Relaxed structures: Im-3m K(110) on I41/amd HfSiO4(100)

6 cells of K(110) on 3 of HfSiO4(100), with [1-1-3] along [01-1]; the film is strained by +2.4% and −4.0% in the plane and −0.2% along its normal. The learned potential PET-MAD placed the film on the substrate, for up to three pairs of terminations. DFT then relaxed up to 6 Å on each side of the interface, with the rest of the substrate held and the rest of the film rigid, and the same atoms of each slab alone.

The strained slab of Im-3m K(110) alone (K24), relaxed in r2SCAN+rVV10:
24
Lattice="5.9625 6.557 0 -11.925 6.557 0 0 0 25.6" pbc="T T F"
K -1.369 1.02 7.226
K -5.34 3.205 7.229
K -9.309 5.403 7.213
K -4.177 7.522 7.233
K -0.196 5.338 7.277
K -8.132 9.729 7.257
K 1.239 1.901 10.917
K -2.732 4.08 10.928
K -6.71 6.27 10.912
K 2.301 6.247 10.98
K -1.687 8.425 10.962
K -5.654 10.619 10.966
K -1.233 0.788 14.651
K -5.208 2.974 14.651
K -9.183 5.159 14.651
K -0.239 5.159 14.651
K -4.214 7.345 14.651
K -8.189 9.531 14.651
K 1.253 1.879 18.387
K -2.722 4.065 18.387
K -6.697 6.251 18.387
K 2.247 6.251 18.387
K -1.728 8.437 18.387
K -5.703 10.622 18.387
